Relaxed structures from a DFT study of HCOOH adsorbed on bare Ta(110)

They can include metastable forms and reference structures, such as a clean host or a free molecule. Learned potentials proposed many of the starting structures, and made any amorphous part.

A slab (CH2O2Ta64), relaxed in r2SCAN+rVV10 with the first 32 atoms held:
69
Lattice="11.4097 0 0 -3.8032 10.7572 0 0 0 24" pbc="T T F"
Ta 0.951 1.345 5
Ta 3.803 1.345 5
Ta 6.656 1.345 5
Ta 9.508 1.345 5
Ta 0 4.034 5
Ta 2.852 4.034 5
Ta 5.705 4.034 5
Ta 8.557 4.034 5
Ta -0.951 6.723 5
Ta 1.902 6.723 5
Ta 4.754 6.723 5
Ta 7.606 6.723 5
Ta -1.902 9.412 5
Ta 0.951 9.412 5
Ta 3.803 9.412 5
Ta 6.656 9.412 5
Ta 0 0 7.329
Ta 2.852 0 7.329
Ta 5.705 0 7.329
Ta 8.557 0 7.329
Ta -0.951 2.689 7.329
Ta 1.902 2.689 7.329
Ta 4.754 2.689 7.329
Ta 7.606 2.689 7.329
Ta -1.902 5.379 7.329
Ta 0.951 5.379 7.329
Ta 3.803 5.379 7.329
Ta 6.656 5.379 7.329
Ta -2.852 8.068 7.329
Ta 0 8.068 7.329
Ta 2.852 8.068 7.329
Ta 5.705 8.068 7.329
Ta 0.953 1.34 9.641
Ta 3.8 1.353 9.636
Ta 9.507 1.35 9.649
Ta -0.002 4.034 9.644
Ta 8.567 4.041 9.635
Ta -0.952 6.719 9.639
Ta 1.897 6.725 9.649
Ta 7.612 6.721 9.618
Ta 0.944 9.406 9.635
Ta 3.803 9.42 9.646
Ta 6.658 9.412 9.64
Ta 6.663 1.356 9.689
Ta 2.844 4.046 9.659
Ta 5.702 4.029 9.679
Ta 4.746 6.723 9.655
Ta -1.904 9.41 9.652
Ta 2.87 0.049 11.882
Ta -0.931 2.649 11.899
Ta 1.865 2.708 11.871
Ta -1.865 5.35 11.883
Ta 0.91 5.416 11.891
Ta 6.675 5.417 11.938
Ta 3.718 5.465 11.927
Ta 8.523 8.023 11.874
Ta -0.046 8.088 11.884
Ta 2.817 8.088 11.901
Ta 5.678 8.1 11.88
Ta -3.765 10.719 11.883
Ta 1.911 10.676 11.851
Ta 4.8 10.747 11.881
Ta 4.679 2.655 11.955
Ta 7.709 2.716 11.967
O 4.966 4.409 13.297
O 6.36 2.672 13.738
C 6.285 4.147 13.733
H 6.367 2.239 14.603
H 6.466 4.513 14.745

A slab (CH2O2Ta64), relaxed in rev-vdW-DF2 with the first 32 atoms held:
69
Lattice="11.4314 0 0 -3.8105 10.7776 0 0 0 24.0456" pbc="T T F"
Ta 0.953 1.348 5.009
Ta 3.81 1.348 5.009
Ta 6.669 1.348 5.009
Ta 9.526 1.348 5.009
Ta 0 4.042 5.009
Ta 2.857 4.042 5.009
Ta 5.716 4.042 5.009
Ta 8.573 4.042 5.009
Ta -0.953 6.736 5.009
Ta 1.906 6.736 5.009
Ta 4.763 6.736 5.009
Ta 7.621 6.736 5.009
Ta -1.906 9.43 5.009
Ta 0.953 9.43 5.009
Ta 3.81 9.43 5.009
Ta 6.669 9.43 5.009
Ta 0 0 7.343
Ta 2.857 0 7.343
Ta 5.716 0 7.343
Ta 8.573 0 7.343
Ta -0.953 2.694 7.343
Ta 1.906 2.694 7.343
Ta 4.763 2.694 7.343
Ta 7.621 2.694 7.343
Ta -1.906 5.389 7.343
Ta 0.953 5.389 7.343
Ta 3.81 5.389 7.343
Ta 6.669 5.389 7.343
Ta -2.857 8.083 7.343
Ta 0 8.083 7.343
Ta 2.857 8.083 7.343
Ta 5.716 8.083 7.343
Ta 4.759 6.743 9.636
Ta 0.959 1.347 9.655
Ta 3.821 1.346 9.681
Ta 6.671 1.345 9.669
Ta 9.522 1.341 9.654
Ta 2.854 4.037 9.703
Ta 5.715 4.035 9.677
Ta 8.578 4.044 9.663
Ta 0.01 4.05 9.703
Ta -0.947 6.735 9.667
Ta 1.908 6.745 9.656
Ta 7.619 6.738 9.659
Ta -1.91 9.431 9.659
Ta 0.952 9.43 9.662
Ta 3.807 9.429 9.658
Ta 6.666 9.427 9.667
Ta 0.03 0.029 11.899
Ta 4.871 2.645 11.948
Ta 7.65 2.671 11.918
Ta 10.411 2.678 11.872
Ta 6.701 5.378 11.9
Ta 9.507 5.42 11.899
Ta 5.686 8.041 11.893
Ta -0.04 8.087 11.912
Ta 2.822 8.104 11.9
Ta 8.529 8.102 11.9
Ta 4.793 10.745 11.902
Ta -0.933 10.754 11.889
Ta 1.947 10.754 11.907
Ta 1.895 2.617 11.979
Ta 3.841 5.433 11.963
Ta 0.934 5.489 11.987
O 3.449 3.421 13.349
O 1.385 4.266 13.806
C 2.825 4.618 13.789
H 0.968 4.127 14.682
H 3.136 4.904 14.805

A slab (CH2O2Ta64), relaxed in vdW-DF2 with the first 32 atoms held:
69
Lattice="11.7143 0 0 -3.9048 11.0444 0 0 0 24.6408" pbc="T T F"
Ta 0.976 1.381 5.133
Ta 3.905 1.381 5.133
Ta 6.834 1.381 5.133
Ta 9.762 1.381 5.133
Ta 0 4.142 5.133
Ta 2.928 4.142 5.133
Ta 5.857 4.142 5.133
Ta 8.786 4.142 5.133
Ta -0.976 6.902 5.133
Ta 1.953 6.902 5.133
Ta 4.881 6.902 5.133
Ta 7.809 6.902 5.133
Ta -1.953 9.663 5.133
Ta 0.976 9.663 5.133
Ta 3.905 9.663 5.133
Ta 6.834 9.663 5.133
Ta 0 0 7.525
Ta 2.928 0 7.525
Ta 5.857 0 7.525
Ta 8.786 0 7.525
Ta -0.976 2.761 7.525
Ta 1.953 2.761 7.525
Ta 4.881 2.761 7.525
Ta 7.809 2.761 7.525
Ta -1.953 5.523 7.525
Ta 0.976 5.523 7.525
Ta 3.905 5.523 7.525
Ta 6.834 5.523 7.525
Ta -2.928 8.283 7.525
Ta 0 8.283 7.525
Ta 2.928 8.283 7.525
Ta 5.857 8.283 7.525
Ta 0.98 1.358 9.866
Ta 3.918 1.377 9.936
Ta 6.839 1.386 9.92
Ta 9.762 1.379 9.891
Ta 5.863 4.138 9.926
Ta 8.797 4.138 9.908
Ta -0.971 6.896 9.895
Ta 1.958 6.904 9.892
Ta 4.89 6.923 9.851
Ta 7.81 6.899 9.892
Ta -1.95 9.651 9.888
Ta 0.981 9.661 9.905
Ta 3.899 9.671 9.9
Ta 6.826 9.665 9.894
Ta 0.016 4.131 9.953
Ta 2.93 4.128 9.967
Ta 0.024 0.035 12.166
Ta 7.872 2.725 12.217
Ta 6.887 5.501 12.188
Ta 3.925 5.604 12.219
Ta 9.709 5.583 12.162
Ta -0.03 8.252 12.203
Ta 2.882 8.3 12.197
Ta 5.828 8.273 12.172
Ta 8.751 8.291 12.181
Ta -0.911 10.934 12.176
Ta 2.023 11.026 12.208
Ta 4.925 11.029 12.188
Ta 1.942 2.606 12.252
Ta 4.966 2.727 12.286
Ta 10.721 2.741 12.259
Ta 0.991 5.591 12.264
O 0.533 3.846 13.597
O 3.38 2.913 13.825
C 3.87 4.238 13.877
H 0.584 3.824 14.568
H 4.215 4.464 14.892
